Relaxed structures from a DFT study of a Si vacancy near the interface of SiO2 on 4H-SiC(11-20)

They can include metastable forms and reference structures, such as a clean host or a free molecule. Learned potentials proposed many of the starting structures, and made any amorphous part.

A periodic cell (C80H4O57Si105), relaxed in r2SCAN:
246
Lattice="10.6618 0 0 0 10.0772 0 0.455 0.5969 26.1351" pbc="T T T"
C 8.089 2.17 0.519
Si 2.777 0.205 0.614
C 2.803 2.128 0.576
C 6.399 9.574 0.613
Si 8.095 0.267 0.72
Si 4.557 5.242 0.715
C 4.535 7.13 0.658
Si 6.325 7.685 0.683
Si 1 2.684 0.763
Si 6.318 2.79 0.751
C 0.914 4.582 0.778
C 6.327 4.663 0.823
Si 9.904 5.409 0.791
C 10.023 7.279 0.757
C 1.056 9.566 0.761
Si 1.152 7.722 0.894
Si 9.002 2.785 2.131
Si 0.097 0.223 2.236
Si 5.42 0.215 2.153
C 5.445 2.097 2.223
Si 3.682 2.72 2.17
C 3.67 4.603 2.234
Si 3.705 7.759 2.249
C 3.659 9.662 2.176
C 0.099 2.107 2.257
C 9.006 4.68 2.272
Si 1.898 5.211 2.284
Si 7.227 5.293 2.329
C 7.236 7.195 2.273
Si 9.02 7.83 2.257
C 8.967 9.714 2.256
C 1.966 7.08 2.372
Si 2.824 0.214 3.733
C 2.773 2.096 3.715
C 8.12 2.142 3.714
Si 8.063 0.257 3.789
Si 1 2.724 3.784
Si 6.331 2.712 3.757
C 1.007 4.608 3.819
C 6.335 4.615 3.829
Si 4.569 5.237 3.78
Si 9.897 5.262 3.809
C 4.602 7.136 3.772
C 9.898 7.161 3.8
Si 1.031 7.761 3.831
Si 6.334 7.84 3.832
C 1.033 9.649 3.765
C 6.219 9.764 3.841
C 5.318 0.355 4.936
C 5.426 1.895 5.205
C 3.903 9.725 5.248
Si 0.139 0.201 5.301
C 0.121 2.09 5.315
Si 3.682 2.678 5.258
Si 9.01 2.737 5.274
C 3.695 4.574 5.307
C 9 4.627 5.332
Si 1.929 5.234 5.334
C 1.955 7.151 5.343
Si 3.755 7.791 5.305
Si 9.003 7.766 5.338
C 9.003 9.653 5.293
Si 7.212 5.258 5.364
C 7.203 7.21 5.395
Si 2.881 0.184 6.798
Si 8.191 0.213 6.829
C 2.804 2.067 6.814
C 8.135 2.072 6.815
Si 6.328 2.596 6.801
C 1.068 9.626 6.818
Si 1.026 2.693 6.851
C 6.336 4.523 6.852
C 1.031 4.583 6.862
Si 4.578 5.185 6.851
Si 9.916 5.219 6.86
C 4.566 7.083 6.85
C 9.924 7.117 6.854
Si 1.047 7.736 6.866
Si 6.295 7.807 7.009
C 5.49 1.933 8.339
Si 5.528 10.027 8.334
C 10.8 2.052 8.392
Si 3.708 2.63 8.356
Si 9.023 2.674 8.381
C 3.705 4.531 8.388
C 9.031 4.557 8.386
Si 1.925 5.181 8.403
Si 7.245 5.157 8.391
C 1.915 7.077 8.403
C 7.271 7.051 8.421
Si 3.683 7.691 8.381
Si 9.035 7.702 8.396
C 3.693 9.572 8.36
C 9.024 9.596 8.374
Si 0.164 10.239 8.372
C 2.804 2.025 9.892
C 8.138 2.027 9.916
Si 6.354 2.613 9.907
Si 1.028 2.662 9.945
C 1.038 4.548 9.942
C 6.363 4.514 9.925
Si 4.593 5.162 9.924
Si 9.924 5.181 9.923
C 4.6 7.059 9.902
C 9.932 7.078 9.928
Si 1.04 7.702 9.937
Si 6.385 7.674 9.947
C 1.027 9.595 9.924
C 6.382 9.56 9.943
Si 2.812 10.213 9.909
Si 8.144 10.211 9.924
Si 3.681 2.643 11.43
Si 3.715 7.675 11.433
C 5.456 2.023 11.468
C 10.787 2.047 11.508
Si 9.016 2.655 11.459
C 3.705 4.525 11.462
C 9.045 4.542 11.455
Si 1.939 5.177 11.48
Si 7.264 5.155 11.465
C 1.939 7.072 11.465
C 7.292 7.051 11.466
Si 9.06 7.697 11.469
C 3.692 9.565 11.45
C 9.025 9.585 11.459
Si 5.457 10.211 11.456
Si 10.799 10.225 11.474
C 2.748 1.999 12.912
C 4.657 6.999 12.909
C 8.095 2.011 12.991
Si 6.34 2.648 13.033
C 6.386 4.529 13.023
Si 4.605 5.121 13.008
Si 9.959 5.196 12.974
C 9.964 7.078 13.011
Si 1.083 7.709 13.018
Si 6.393 7.699 12.969
C 1.012 9.586 13.011
C 6.316 9.591 12.994
Si 2.779 10.196 12.989
Si 8.095 10.191 12.99
Si 1.03 2.691 13.064
C 1.091 4.588 13.052
Si 3.576 2.557 14.44
Si 8.981 2.697 14.441
Si 3.866 7.643 14.408
C 9.045 4.576 14.481
Si 7.294 5.263 14.503
C 7.27 7.124 14.516
C 2.082 7.172 14.542
Si 9.03 7.668 14.536
C 3.732 9.485 14.484
C 8.998 9.523 14.471
Si 10.707 10.185 14.514
C 5.364 2.002 14.566
C 10.726 2.003 14.589
C 3.732 4.461 14.593
Si 2 5.29 14.606
Si 5.459 10.184 14.587
H 8.507 9.903 15.375
H 2.873 2.042 15.63
O 4.766 7.226 15.746
O 0.968 5.017 15.834
O 3.068 9.445 15.811
O 6.208 9.43 15.846
O 5.476 2.659 15.881
O 6.443 4.969 15.867
Si 10.023 5.278 15.921
O 9.712 6.889 15.861
O 0.569 9.438 15.868
O 8.448 2.305 15.96
O 0.336 2.394 16.002
Si 4.993 4.251 15.995
Si 6.303 7.783 15.988
Si 1.789 8.376 15.968
Si 9.676 2.77 16.946
O 9.6 4.391 17.223
O 4.359 4.598 17.426
O 6.944 7.453 17.447
O 1.651 7.586 17.36
O 9.655 2.036 18.35
Si 7.159 8.11 18.928
Si 4.549 4.3 18.995
Si 1.713 7.801 18.957
O 8.596 8.872 18.983
O 5.848 9.042 19.136
O 3.284 8.07 19.226
O 3.965 2.851 19.316
O 6.117 4.332 19.363
O 0.611 8.926 19.353
O 3.75 10.462 19.625
Si 9.302 2.113 19.923
O 3.757 5.372 19.883
O 1.388 6.483 19.851
Si 4.405 9.034 19.858
Si 9.819 9.213 20.013
O 7.755 2.464 20.173
O 7.188 7.087 20.172
Si 3.292 1.755 20.26
O 1.695 1.965 20.26
O 9.668 0.664 20.489
O 10.168 3.217 20.72
Si 6.866 3.712 20.66
Si 2.469 5.716 20.794
Si 0.988 2.98 21.303
O 1.771 4.39 21.377
O 7.732 4.875 21.356
O 9.714 8.402 21.399
O 4.596 8.653 21.416
Si 7.166 6.36 21.618
O 5.78 3.27 21.748
O 3.696 1.798 21.821
O 3.011 6.619 22.031
O 5.647 6.365 22.191
Si 4.4 7.38 22.396
Si 4.983 2.235 22.674
O 0.995 2.326 22.794
O 8.093 7.027 22.764
Si 8.976 8.379 22.83
O 5.893 0.955 22.982
O 7.989 9.617 23.131
Si 7.185 0.702 23.92
O 8.061 2.075 23.927
O 4.389 7.922 23.915
O 4.522 2.938 24.041
O 10.027 3.821 24.04
O 10.117 8.315 23.983
Si 0.842 3.175 24.16
O 2.209 4.064 24.333
O 7.581 4.618 24.443
Si 8.631 3.353 24.743
Si 3.623 3.712 25.118
Si 3.941 8.395 25.381
Si 10.28 9.025 25.418
O 6.459 10.51 25.374
O 4.306 5.14 25.529
Si 7.763 5.853 25.514
O 7.454 7.481 25.496
O 0.949 9.997 25.531
O 3.841 10.035 25.473
O 9.135 10.169 25.536
O 0.74 2.499 25.633
H 6.014 2.962 25.711
O 9.372 5.701 25.681
O 2.453 7.789 25.712
H 1.893 5.576 26.041

A periodic cell (C80H4O57Si105, net moment 4 μB), relaxed in r2SCAN:
246
Lattice="10.6618 0 0 0 10.0772 0 0.455 0.5969 26.1351" pbc="T T T"
C 8.108 2.12 0.506
Si 2.807 0.162 0.608
C 2.827 2.083 0.577
Si 6.343 7.629 0.641
C 6.412 9.529 0.551
Si 8.119 0.216 0.686
Si 4.572 5.191 0.71
C 4.552 7.081 0.653
C 10.054 7.227 0.728
C 1.091 9.518 0.74
Si 1.024 2.642 0.758
Si 6.333 2.725 0.751
C 0.936 4.537 0.768
C 6.336 4.596 0.798
Si 9.923 5.359 0.772
Si 1.178 7.674 0.88
Si 5.445 0.156 2.101
Si 9.025 2.734 2.122
Si 0.129 0.18 2.204
C 5.462 2.04 2.24
Si 3.7 2.675 2.178
C 3.684 4.557 2.232
C 7.275 7.102 2.195
Si 3.72 7.719 2.245
Si 9.047 7.778 2.219
C 3.675 9.622 2.181
C 9.024 9.666 2.2
C 0.123 2.063 2.25
C 9.03 4.625 2.257
Si 1.911 5.169 2.282
Si 7.251 5.223 2.289
C 1.982 7.04 2.366
C 6.474 9.538 3.48
Si 2.802 0.181 3.727
Si 8.142 0.209 3.746
C 2.793 2.067 3.731
C 8.142 2.095 3.711
C 1.015 9.617 3.749
Si 1.01 2.685 3.787
Si 6.36 2.676 3.76
C 1.013 4.566 3.811
C 6.352 4.583 3.799
Si 4.576 5.199 3.778
Si 9.907 5.22 3.799
C 4.608 7.1 3.771
C 9.91 7.123 3.776
Si 1.032 7.728 3.818
Si 6.374 7.719 3.755
Si 0.134 0.175 5.305
C 0.129 2.067 5.324
C 5.464 2.281 5.32
Si 3.664 2.684 5.293
Si 9.017 2.703 5.29
C 3.677 4.587 5.317
C 9.018 4.588 5.328
Si 1.901 5.207 5.338
Si 7.24 5.211 5.332
C 1.906 7.097 5.347
C 7.248 7.111 5.305
Si 3.701 7.714 5.309
Si 9.019 7.742 5.313
C 3.476 9.546 5.293
C 9.01 9.634 5.293
Si 8.143 0.188 6.841
C 2.791 2.07 6.843
C 8.134 2.076 6.84
C 4.581 7.103 6.846
Si 6.356 7.717 6.845
Si 2.792 0.182 6.856
Si 1.014 2.692 6.868
Si 6.36 2.692 6.878
C 1.018 4.58 6.876
C 6.358 4.593 6.877
Si 4.577 5.208 6.857
Si 9.906 5.217 6.864
C 9.907 7.114 6.855
Si 1.023 7.736 6.872
C 1.004 9.624 6.861
C 6.457 9.55 7.036
C 5.457 2.073 8.409
C 10.79 2.073 8.415
Si 3.68 2.695 8.384
Si 9.016 2.696 8.394
C 3.688 4.582 8.397
C 9.023 4.583 8.4
Si 1.913 5.215 8.409
Si 7.249 5.213 8.412
C 1.916 7.112 8.404
C 7.253 7.101 8.398
Si 3.694 7.733 8.381
Si 9.023 7.738 8.395
C 3.68 9.622 8.39
C 9.023 9.626 8.399
Si 5.449 10.261 8.408
Si 10.792 10.258 8.407
C 2.788 2.067 9.916
C 8.119 2.073 9.934
C 6.358 4.581 9.948
Si 4.583 5.211 9.936
Si 9.916 5.216 9.933
C 4.589 7.106 9.909
C 9.922 7.112 9.93
Si 1.032 7.737 9.941
Si 6.364 7.736 9.927
C 1.015 9.629 9.947
Si 2.791 10.251 9.933
Si 8.121 10.254 9.932
Si 1.014 2.698 9.962
Si 6.343 2.693 9.954
C 1.029 4.585 9.953
C 6.343 9.626 9.953
Si 3.667 2.688 11.45
Si 3.703 7.721 11.441
C 5.443 2.074 11.5
C 10.773 2.088 11.525
Si 9.002 2.699 11.475
C 3.695 4.57 11.473
C 9.034 4.587 11.467
Si 1.929 5.218 11.49
Si 7.256 5.215 11.479
C 1.928 7.112 11.472
C 7.278 7.112 11.456
Si 9.049 7.742 11.471
C 3.676 9.611 11.473
C 9.006 9.629 11.47
Si 5.44 10.26 11.483
Si 10.782 10.266 11.49
C 2.735 2.042 12.931
C 4.648 7.044 12.914
C 8.084 2.055 13.008
C 6.378 4.578 13.035
Si 4.596 5.167 13.018
Si 9.948 5.239 12.984
C 9.952 7.121 13.017
Si 6.383 7.746 12.969
Si 1.071 7.751 13.025
C 0.997 9.627 13.027
C 6.304 9.637 13.013
Si 2.763 10.24 13.008
Si 8.083 10.235 13.005
Si 1.017 2.732 13.079
Si 6.33 2.696 13.056
C 1.08 4.629 13.063
Si 3.856 7.686 14.413
Si 3.565 2.601 14.457
Si 8.972 2.739 14.456
C 9.035 4.618 14.493
Si 7.285 5.308 14.513
C 2.073 7.213 14.545
C 7.26 7.167 14.517
Si 9.02 7.709 14.544
C 3.72 9.529 14.499
C 8.986 9.565 14.486
Si 10.696 10.224 14.532
C 5.354 2.046 14.586
C 10.717 2.043 14.604
C 3.723 4.505 14.604
Si 1.99 5.333 14.614
Si 5.447 10.228 14.604
H 8.494 9.941 15.391
H 2.865 2.088 15.649
O 4.756 7.265 15.749
O 0.959 5.059 15.843
O 3.058 9.482 15.826
O 5.464 2.702 15.9
O 6.433 5.013 15.877
Si 10.013 5.319 15.933
O 9.701 6.93 15.869
O 0.559 9.47 15.885
O 6.196 9.47 15.861
O 8.44 2.348 15.976
O 0.329 2.435 16.015
Si 4.983 4.295 16.006
Si 6.293 7.822 15.989
Si 1.781 8.409 15.975
Si 9.671 2.809 16.96
O 9.595 4.43 17.237
O 4.348 4.628 17.441
O 6.939 7.482 17.442
O 1.662 7.596 17.355
O 9.656 2.063 18.357
Si 7.171 8.127 18.924
Si 4.557 4.271 18.994
Si 1.744 7.786 18.953
O 8.62 8.87 18.971
O 3.327 8.016 19.214
O 5.866 9.069 19.151
O 4.02 2.793 19.274
O 0.65 8.922 19.35
O 6.127 4.319 19.353
O 3.691 10.416 19.622
O 1.406 6.47 19.843
Si 9.305 2.102 19.931
O 3.747 5.295 19.92
Si 4.413 9.019 19.855
Si 9.85 9.201 19.997
Si 3.301 1.74 20.236
O 1.712 2.009 20.235
O 7.754 2.435 20.183
O 7.199 7.088 20.155
O 9.694 0.65 20.476
O 10.161 3.199 20.745
Si 6.873 3.697 20.651
Si 2.465 5.698 20.808
Si 0.989 2.977 21.309
O 7.749 4.863 21.326
O 1.733 4.404 21.42
O 9.751 8.373 21.372
O 4.605 8.643 21.414
Si 7.184 6.347 21.593
O 5.786 3.277 21.748
O 3.716 1.784 21.794
O 3.023 6.611 22.03
O 5.665 6.351 22.168
Si 4.419 7.363 22.386
Si 5.003 2.212 22.654
O 8.122 6.997 22.737
O 1.017 2.286 22.785
Si 9.01 8.343 22.801
O 5.928 0.934 22.929
O 8.024 9.586 23.082
Si 7.214 0.663 23.87
O 8.095 2.03 23.905
O 4.423 7.891 23.909
O 4.542 2.88 24.039
O 10.054 3.78 24.039
O 10.149 8.274 23.955
Si 0.867 3.129 24.156
O 2.234 4.015 24.331
O 7.598 4.561 24.419
Si 8.654 3.307 24.73
Si 3.647 3.662 25.115
O 6.489 10.441 25.313
O 7.444 7.417 25.445
Si 3.969 8.353 25.375
Si 10.312 8.98 25.392
O 4.324 5.093 25.522
Si 7.768 5.795 25.489
O 0.978 9.957 25.514
O 3.882 9.993 25.473
O 9.16 10.117 25.502
O 0.764 2.453 25.63
H 6.023 2.869 25.724
O 9.378 5.655 25.671
O 2.479 7.745 25.697
H 1.921 5.532 26.035

A periodic cell (C80H4O57Si105, charge +1, net moment 1 μB), relaxed in r2SCAN:
246
Lattice="10.6618 0 0 0 10.0772 0 0.455 0.5969 26.1351" pbc="T T T"
Si 2.806 0.16 0.631
C 2.828 2.083 0.602
C 8.1 2.113 0.561
Si 4.575 5.197 0.723
C 4.556 7.085 0.664
Si 6.346 7.629 0.683
C 6.43 9.521 0.688
Si 8.123 0.213 0.754
Si 1.019 2.637 0.777
Si 6.339 2.728 0.826
C 0.933 4.534 0.788
C 6.338 4.599 0.841
Si 9.922 5.359 0.791
C 10.05 7.228 0.757
C 1.08 9.52 0.777
Si 1.176 7.675 0.893
Si 3.701 2.679 2.188
Si 9.017 2.736 2.154
C 3.691 4.557 2.246
C 7.277 7.119 2.243
Si 3.727 7.714 2.249
C 3.684 9.618 2.201
Si 5.445 0.142 2.26
Si 0.133 0.174 2.257
C 5.457 2.037 2.342
C 0.124 2.059 2.287
C 9.031 4.624 2.284
Si 1.919 5.17 2.286
Si 7.259 5.235 2.317
Si 9.054 7.778 2.252
C 8.996 9.665 2.286
C 1.993 7.037 2.375
Si 2.882 0.162 3.772
Si 8.09 0.188 3.826
C 2.839 2.06 3.759
C 8.112 2.086 3.77
Si 1.027 2.688 3.808
Si 6.354 2.734 3.823
C 1.035 4.566 3.823
C 6.354 4.592 3.834
Si 4.584 5.215 3.774
Si 9.928 5.222 3.81
C 4.623 7.093 3.773
C 9.938 7.121 3.791
Si 1.06 7.726 3.827
Si 6.384 7.719 3.792
C 1.083 9.617 3.79
C 6.273 9.612 3.926
Si 0.163 0.17 5.311
C 0.143 2.062 5.328
Si 3.676 2.745 5.29
Si 9.037 2.705 5.297
C 3.71 4.596 5.318
C 9.037 4.586 5.334
Si 1.922 5.217 5.34
Si 7.27 5.226 5.34
C 1.949 7.11 5.348
C 7.279 7.1 5.314
Si 3.736 7.715 5.308
Si 9.048 7.736 5.321
C 3.91 9.619 5.289
C 9.042 9.625 5.306
C 5.478 9.81 5.285
C 6.262 9.624 6.647
Si 2.882 0.162 6.811
Si 8.09 0.168 6.788
C 2.849 2.062 6.814
C 8.108 2.068 6.803
C 4.598 7.097 6.844
Si 6.364 7.721 6.826
C 1.078 9.624 6.826
Si 1.037 2.694 6.852
Si 6.37 2.749 6.852
C 1.044 4.578 6.868
C 6.362 4.6 6.857
Si 4.587 5.222 6.866
Si 9.931 5.218 6.863
C 9.939 7.113 6.852
Si 1.055 7.735 6.868
C 5.46 2.065 8.331
C 9 9.628 8.337
Si 5.456 10.241 8.297
C 10.799 2.069 8.381
Si 3.689 2.698 8.374
Si 9.017 2.698 8.376
C 3.701 4.579 8.388
C 9.031 4.583 8.382
Si 1.926 5.215 8.408
Si 7.262 5.223 8.4
C 1.933 7.107 8.398
C 7.261 7.116 8.366
Si 3.706 7.726 8.379
Si 9.036 7.738 8.378
C 3.695 9.614 8.369
Si 10.804 10.252 8.363
C 2.793 2.063 9.887
C 8.129 2.07 9.904
Si 1.018 2.696 9.944
Si 6.359 2.695 9.915
C 1.036 4.582 9.937
C 6.368 4.581 9.92
Si 4.592 5.211 9.93
Si 9.924 5.217 9.922
C 4.601 7.103 9.896
C 9.928 7.112 9.91
Si 1.038 7.735 9.93
Si 6.373 7.736 9.902
C 1.012 9.627 9.912
C 6.353 9.627 9.854
Si 2.794 10.246 9.906
Si 8.13 10.251 9.893
C 5.45 2.071 11.446
Si 3.673 2.686 11.427
C 9.04 4.586 11.447
C 7.283 7.113 11.428
Si 3.709 7.718 11.428
C 3.681 9.608 11.438
C 9.008 9.629 11.432
Si 5.446 10.256 11.42
C 10.779 2.086 11.498
Si 9.01 2.698 11.456
C 3.702 4.567 11.456
Si 1.935 5.216 11.479
Si 7.263 5.215 11.462
C 1.934 7.11 11.455
Si 9.055 7.742 11.454
Si 10.785 10.263 11.464
C 2.742 2.041 12.903
C 4.651 7.042 12.897
Si 6.386 7.744 12.947
C 8.089 2.054 12.98
Si 6.337 2.694 13.021
C 1.085 4.628 13.046
C 6.382 4.576 13.009
Si 4.601 5.164 13.008
Si 9.954 5.238 12.97
C 9.956 7.121 12.995
Si 1.077 7.749 13.012
C 1.001 9.626 12.997
C 6.307 9.636 12.958
Si 2.769 10.238 12.982
Si 8.086 10.233 12.972
Si 1.023 2.731 13.058
Si 3.571 2.599 14.434
Si 8.977 2.737 14.438
Si 3.859 7.685 14.4
C 5.36 2.043 14.547
C 9.039 4.617 14.473
Si 7.29 5.306 14.495
C 2.076 7.212 14.533
C 7.263 7.166 14.493
Si 9.022 7.709 14.524
C 3.722 9.527 14.472
C 8.989 9.565 14.453
Si 10.699 10.224 14.506
C 10.723 2.043 14.578
C 3.728 4.502 14.59
Si 1.995 5.332 14.604
Si 5.451 10.225 14.565
H 8.495 9.946 15.355
H 2.872 2.076 15.623
O 4.761 7.267 15.733
O 0.961 5.06 15.827
O 9.703 6.93 15.847
O 3.063 9.485 15.799
O 6.207 9.47 15.816
O 5.481 2.695 15.859
O 6.437 5.012 15.857
Si 10.016 5.319 15.917
O 0.561 9.472 15.856
O 8.452 2.34 15.957
O 0.339 2.437 15.985
Si 4.993 4.284 15.995
Si 6.299 7.823 15.973
Si 1.785 8.414 15.967
Si 9.684 2.805 16.941
O 9.596 4.426 17.215
O 4.365 4.604 17.433
O 6.945 7.487 17.426
O 1.655 7.62 17.356
O 9.692 2.064 18.34
Si 7.164 8.111 18.924
Si 4.549 4.283 19
Si 1.721 7.794 18.96
O 8.604 8.867 18.984
O 5.854 9.04 19.147
O 3.297 8.045 19.232
O 3.984 2.824 19.31
O 6.112 4.322 19.382
O 0.62 8.913 19.373
O 3.736 10.44 19.643
O 1.391 6.468 19.842
Si 9.32 2.114 19.909
O 3.747 5.338 19.897
Si 4.409 9.019 19.866
Si 9.824 9.21 20.017
O 7.768 2.452 20.138
O 7.198 7.07 20.156
Si 3.301 1.745 20.266
O 1.706 1.974 20.268
O 9.684 0.665 20.473
O 10.169 3.21 20.736
Si 6.88 3.685 20.658
Si 2.462 5.704 20.8
Si 0.99 2.975 21.314
O 1.757 4.392 21.411
O 7.743 4.852 21.35
O 9.697 8.417 21.413
O 4.607 8.64 21.425
Si 7.175 6.337 21.599
O 3.71 1.792 21.83
O 5.835 3.205 21.772
O 3.014 6.61 22.033
O 5.655 6.34 22.174
Si 4.412 7.357 22.388
Si 5 2.198 22.69
O 1.001 2.3 22.801
O 8.102 6.988 22.758
Si 8.968 8.347 22.843
O 5.867 0.9 23.053
O 7.961 9.556 23.203
O 4.418 7.883 23.918
Si 7.164 0.648 23.978
O 8.056 2.01 23.975
O 10.122 8.278 23.989
O 4.553 2.914 24.062
O 10.03 3.76 24.08
Si 0.852 3.124 24.176
O 2.219 4.015 24.362
O 7.577 4.548 24.469
Si 8.632 3.293 24.767
Si 3.639 3.672 25.129
Si 3.964 8.351 25.379
Si 10.301 8.981 25.421
O 4.316 5.101 25.547
Si 7.768 5.793 25.519
O 7.454 7.418 25.494
O 0.972 9.953 25.549
O 3.862 9.989 25.492
O 6.462 10.49 25.463
O 9.154 10.118 25.571
O 0.76 2.446 25.655
O 9.377 5.65 25.695
O 2.477 7.741 25.716
H 5.979 2.853 25.84
H 1.909 5.524 26.048

A periodic cell (C80H4O57Si105, net moment 2 μB), relaxed in r2SCAN:
246
Lattice="10.6618 0 0 0 10.0772 0 0.455 0.5969 26.1351" pbc="T T T"
C 8.112 2.085 0.52
C 6.407 9.505 0.499
Si 2.805 0.151 0.632
C 2.83 2.07 0.601
Si 6.358 7.609 0.639
Si 8.12 0.179 0.687
Si 4.585 5.177 0.725
C 4.57 7.066 0.664
C 10.082 7.186 0.732
Si 1.025 2.618 0.781
Si 6.341 2.697 0.779
C 0.947 4.511 0.793
C 6.346 4.571 0.827
Si 9.931 5.319 0.797
C 1.095 9.495 0.762
Si 1.201 7.649 0.893
Si 5.437 0.114 2.002
Si 9.006 2.677 2.149
Si 0.143 0.155 2.24
Si 3.707 2.665 2.198
C 7.301 7.092 2.197
Si 9.079 7.738 2.216
C 3.675 9.609 2.202
C 9.025 9.618 2.206
C 0.119 2.038 2.275
C 5.463 1.991 2.263
C 3.707 4.557 2.255
C 9.028 4.582 2.286
Si 1.928 5.156 2.3
Si 7.25 5.19 2.328
Si 3.75 7.716 2.26
C 2.013 7.025 2.383
C 8.091 1.976 3.732
Si 6.505 7.855 3.735
Si 2.878 0.19 3.784
C 2.801 2.071 3.752
Si 6.32 2.561 3.826
Si 1.013 2.678 3.804
C 6.346 4.505 3.84
C 1.03 4.562 3.83
Si 4.615 5.22 3.796
Si 9.918 5.2 3.814
C 9.936 7.107 3.788
C 4.692 7.178 3.783
Si 1.065 7.721 3.832
C 1.076 9.611 3.792
Si 8.095 10.104 3.758
Si 0.14 0.17 5.317
C 0.119 2.058 5.331
Si 3.676 2.673 5.318
Si 8.996 2.662 5.292
C 3.708 4.578 5.323
C 9.012 4.564 5.329
Si 1.935 5.22 5.346
Si 7.236 5.201 5.337
C 7.264 7.113 5.312
Si 9.04 7.722 5.33
Si 3.769 7.791 5.324
C 9.023 9.606 5.319
C 5.41 1.868 5.404
C 1.972 7.135 5.355
C 3.861 9.72 5.367
C 5.251 0.321 5.68
C 6.212 9.716 6.733
Si 8.067 0.193 6.807
C 8.11 2.076 6.845
Si 6.331 7.781 6.81
Si 2.801 0.196 6.868
C 2.773 2.084 6.858
Si 1.001 2.701 6.871
Si 6.328 2.672 6.879
C 1.023 4.59 6.873
C 6.341 4.569 6.865
Si 4.577 5.218 6.865
Si 9.907 5.209 6.862
C 4.586 7.111 6.858
C 9.928 7.104 6.86
Si 1.042 7.739 6.874
C 1.023 9.626 6.859
Si 5.429 0.196 8.393
C 5.439 2.083 8.424
C 10.769 2.082 8.413
Si 3.665 2.708 8.394
Si 8.995 2.704 8.392
C 3.681 4.594 8.402
C 9.007 4.595 8.395
Si 1.906 5.223 8.413
Si 7.23 5.23 8.389
C 1.915 7.118 8.411
C 7.229 7.145 8.36
Si 3.688 7.741 8.389
Si 9.012 7.745 8.38
C 3.665 9.629 8.404
C 8.968 9.633 8.361
Si 10.763 10.264 8.387
C 2.769 2.076 9.919
C 8.104 2.082 9.933
C 6.35 4.6 9.939
Si 4.573 5.223 9.938
Si 9.901 5.227 9.928
C 4.581 7.116 9.913
C 9.905 7.123 9.922
Si 1.016 7.746 9.938
Si 6.353 7.748 9.915
C 0.985 9.639 9.937
C 6.329 9.635 9.923
Si 2.767 10.26 9.933
Si 8.103 10.264 9.919
Si 0.996 2.706 9.961
Si 6.33 2.709 9.955
C 1.014 4.594 9.951
C 7.266 7.124 11.445
Si 3.689 7.731 11.44
C 5.429 2.086 11.497
C 10.757 2.098 11.524
Si 3.652 2.698 11.451
Si 8.988 2.709 11.473
C 3.682 4.58 11.473
C 9.021 4.597 11.464
Si 1.914 5.227 11.488
Si 7.244 5.227 11.472
C 1.913 7.122 11.468
Si 9.036 7.753 11.464
C 3.658 9.621 11.469
C 8.989 9.64 11.459
Si 5.425 10.271 11.465
Si 10.763 10.275 11.485
C 2.72 2.053 12.932
C 4.635 7.054 12.911
C 8.07 2.065 13.005
C 6.365 4.589 13.029
Si 4.583 5.177 13.018
Si 9.936 5.248 12.98
C 9.938 7.131 13.011
Si 1.058 7.761 13.021
Si 6.37 7.757 12.96
C 0.981 9.637 13.022
C 6.289 9.648 12.997
Si 8.068 10.245 12.996
Si 2.748 10.25 13.005
Si 1.002 2.742 13.079
Si 6.316 2.707 13.053
C 1.067 4.639 13.061
Si 3.844 7.697 14.411
Si 3.552 2.611 14.457
Si 8.958 2.748 14.456
C 9.022 4.628 14.489
Si 7.272 5.318 14.507
C 2.061 7.223 14.541
C 7.248 7.178 14.508
Si 9.006 7.719 14.538
C 3.706 9.539 14.495
C 8.972 9.575 14.478
Si 10.682 10.232 14.529
C 5.341 2.057 14.581
C 10.702 2.052 14.606
C 3.71 4.516 14.605
Si 1.977 5.343 14.613
Si 5.434 10.239 14.594
H 8.477 9.951 15.381
H 2.853 2.099 15.65
O 4.745 7.278 15.747
O 0.945 5.069 15.84
O 3.044 9.493 15.822
O 6.186 9.482 15.848
O 5.453 2.71 15.897
O 6.421 5.023 15.871
Si 9.999 5.329 15.929
O 9.687 6.94 15.863
O 0.544 9.475 15.88
O 0.313 2.443 16.017
O 8.425 2.359 15.976
Si 4.973 4.303 16.005
Si 6.283 7.834 15.983
Si 1.771 8.418 15.972
Si 9.655 2.82 16.962
O 9.58 4.442 17.234
O 4.346 4.635 17.444
O 6.934 7.499 17.435
O 1.665 7.6 17.35
O 9.635 2.079 18.362
Si 1.758 7.792 18.948
Si 7.176 8.133 18.921
Si 4.559 4.272 18.997
O 8.632 8.863 18.968
O 3.342 8.021 19.203
O 5.878 9.081 19.159
O 4.018 2.795 19.274
O 0.666 8.933 19.337
O 6.131 4.311 19.352
O 3.693 10.418 19.632
O 1.42 6.48 19.845
Si 9.3 2.101 19.94
O 3.755 5.296 19.927
Si 4.421 9.024 19.858
Si 9.866 9.199 19.99
O 7.201 7.088 20.147
Si 3.302 1.745 20.241
O 1.714 2.011 20.242
O 7.748 2.428 20.21
O 9.698 0.646 20.47
Si 6.871 3.7 20.659
O 10.16 3.195 20.755
Si 2.471 5.701 20.813
Si 0.99 2.979 21.316
O 7.755 4.867 21.321
O 1.732 4.409 21.422
O 9.79 8.361 21.362
O 4.607 8.643 21.416
Si 7.193 6.352 21.587
O 3.721 1.795 21.799
O 5.777 3.308 21.762
O 3.033 6.609 22.038
O 5.678 6.359 22.172
Si 4.427 7.365 22.392
Si 5.012 2.217 22.654
O 8.142 6.997 22.724
O 1.024 2.286 22.791
Si 9.042 8.334 22.787
O 5.961 0.946 22.879
O 8.066 9.59 23.04
Si 7.238 0.651 23.828
O 8.121 2.013 23.909
O 4.433 7.894 23.915
O 10.167 8.254 23.955
O 4.555 2.849 24.061
O 10.066 3.768 24.06
Si 0.879 3.116 24.17
O 2.249 3.998 24.345
O 7.603 4.534 24.441
Si 8.667 3.285 24.746
Si 3.659 3.641 25.133
O 6.504 10.38 25.245
Si 3.987 8.344 25.388
Si 10.329 8.946 25.4
O 4.338 5.071 25.539
Si 7.777 5.764 25.514
O 7.454 7.382 25.45
O 0.987 9.932 25.534
O 3.89 9.984 25.5
O 9.174 10.078 25.512
O 0.776 2.434 25.642
O 9.385 5.619 25.698
O 2.502 7.727 25.709
H 6.021 2.837 25.759
H 1.922 5.504 26.053
